Relaxed structures: Fm-3m CaS(100) on Aem2 Bi2TeO5(100)

3 cells of CaS(100) on 1 of Bi2TeO5(100), with [001] along [001]; the film is strained by −3.3% and −3.6% in the plane and +1.3% along its normal. The learned potential PET-MAD placed the film on the substrate, for up to three pairs of terminations. DFT then relaxed up to 6 Å on each side of the interface, with the rest of the substrate held and the rest of the film rigid, and the same atoms of each slab alone.

The interface (16 Bi, 21 Ca, 40 O, 21 S and 8 Te atoms), relaxed in r2SCAN+rVV10:
106
Lattice="5.4944 0 0 2.7472 8.2197 0 0 0 56" pbc="T T F"
O 1.599 2.393 7.415
O 7.108 5.812 7.418
Bi 5.737 4.11 7.999
Te 2.973 1.324 8.112
Te 2.977 6.899 8.111
O 4.063 2.601 8.954
O 4.079 5.635 8.956
O 2.122 0.672 9.644
O 7.615 7.555 9.638
O 6.392 4.103 9.936
Bi 2.832 4.109 10.976
Bi 5.724 1.394 11.101
Bi 5.723 6.827 11.102
O 1.771 2.643 12.153
O 7.265 5.577 12.153
O 1.351 0 12.362
O 4.098 0 12.362
O 4.518 2.643 12.572
O 4.518 5.577 12.572
Bi 2.979 1.397 13.625
Bi 2.979 6.823 13.625
Bi 5.573 4.11 13.75
O 3.633 4.11 14.771
O 4.872 0.735 15.094
O 4.872 7.485 15.094
O 1.323 2.611 15.774
O 6.817 5.608 15.774
Te 5.772 1.31 16.618
Te 5.772 6.91 16.618
Bi 2.903 4.11 16.7
O 4.426 2.386 17.365
O 4.426 5.833 17.365
O 1.679 2.386 18.88
O 7.174 5.833 18.88
Bi 5.65 4.11 19.545
Te 3.025 1.31 19.628
Te 3.025 6.91 19.628
O 4.07 2.611 20.472
O 4.07 5.608 20.472
O 2.125 0.735 21.152
O 7.62 7.485 21.152
O 6.38 4.11 21.474
Bi 2.825 4.11 22.495
Bi 5.727 1.397 22.621
Bi 5.727 6.823 22.621
O 1.771 2.643 23.674
O 7.265 5.577 23.674
O 1.351 0 23.883
O 4.098 0 23.883
O 4.5 2.671 24.076
O 4.5 5.548 24.075
Bi 3.004 1.386 25.135
Bi 3.004 6.833 25.134
Bi 5.558 4.11 25.276
O 3.658 4.109 26.347
O 5.076 0.883 26.376
O 5.077 7.332 26.374
O 1.258 2.73 27.58
O 6.752 5.486 27.582
Te 5.756 1.229 28.09
Te 5.755 6.988 28.09
Bi 2.986 4.109 28.285
O 4.22 2.026 28.836
O 4.218 6.192 28.835
S 1.185 1.386 31.2
Ca 3.921 1.411 31.172
Ca 3.921 6.806 31.172
S 6.679 6.831 31.2
S 3.865 4.109 31.443
Ca 6.604 4.109 31.493
Ca 1.156 1.349 34.138
S 3.904 1.367 34.14
S 3.904 6.851 34.14
Ca 6.651 6.867 34.138
Ca 3.885 4.109 34.218
S 6.633 4.109 34.224
S 1.151 1.369 37.039
Ca 3.898 1.369 37.039
S 3.898 4.109 37.039
Ca 6.645 4.109 37.039
Ca 3.898 6.848 37.039
S 6.645 6.848 37.039
Ca 1.151 1.369 39.917
S 3.898 1.369 39.917
Ca 3.898 4.109 39.917
S 6.645 4.109 39.917
S 3.898 6.848 39.917
Ca 6.645 6.848 39.917
S 1.151 1.369 42.795
Ca 3.898 1.369 42.795
S 3.898 4.109 42.795
Ca 6.645 4.109 42.795
Ca 3.898 6.848 42.795
S 6.645 6.848 42.795
S 3.902 1.371 45.648
S 6.649 4.111 45.648
S 3.902 6.851 45.648
Ca 1.156 1.37 45.681
Ca 3.903 4.11 45.681
Ca 6.65 6.85 45.681
Ca 3.902 1.369 48.479
Ca 6.649 4.109 48.479
Ca 3.902 6.848 48.479
S 1.155 1.37 48.566
S 3.902 4.11 48.566
S 6.65 6.85 48.566

The strained slab of Fm-3m CaS(100) alone (21 Ca and 21 S atoms), relaxed in r2SCAN+rVV10:
42
Lattice="5.4944 0 0 2.7472 8.2197 0 0 0 30.72" pbc="T T F"
S 1.136 1.367 6.709
S 3.883 4.107 6.709
S 6.63 6.847 6.709
Ca 3.883 1.368 6.806
Ca 6.63 4.107 6.806
Ca 3.883 6.847 6.806
Ca 1.135 1.368 9.597
S 3.882 1.368 9.619
Ca 3.882 4.108 9.597
S 6.629 4.108 9.619
S 3.882 6.848 9.619
Ca 6.629 6.848 9.597
S 1.134 1.368 12.479
Ca 3.881 1.368 12.479
S 3.881 4.108 12.479
Ca 6.628 4.108 12.479
Ca 3.881 6.848 12.479
S 6.628 6.848 12.479
Ca 1.134 1.368 15.357
S 3.881 1.368 15.357
Ca 3.881 4.108 15.357
S 6.628 4.108 15.357
S 3.881 6.848 15.357
Ca 6.628 6.848 15.357
S 1.134 1.368 18.235
Ca 3.881 1.368 18.235
S 3.881 4.108 18.235
Ca 6.628 4.108 18.235
Ca 3.881 6.848 18.235
S 6.628 6.848 18.235
Ca 1.139 1.37 21.121
S 3.885 1.37 21.088
Ca 3.886 4.109 21.121
S 6.632 4.11 21.088
S 3.885 6.85 21.088
Ca 6.633 6.849 21.121
Ca 3.885 1.368 23.918
Ca 6.632 4.108 23.918
Ca 3.885 6.848 23.918
S 1.138 1.369 24.006
S 3.885 4.109 24.006
S 6.633 6.849 24.006
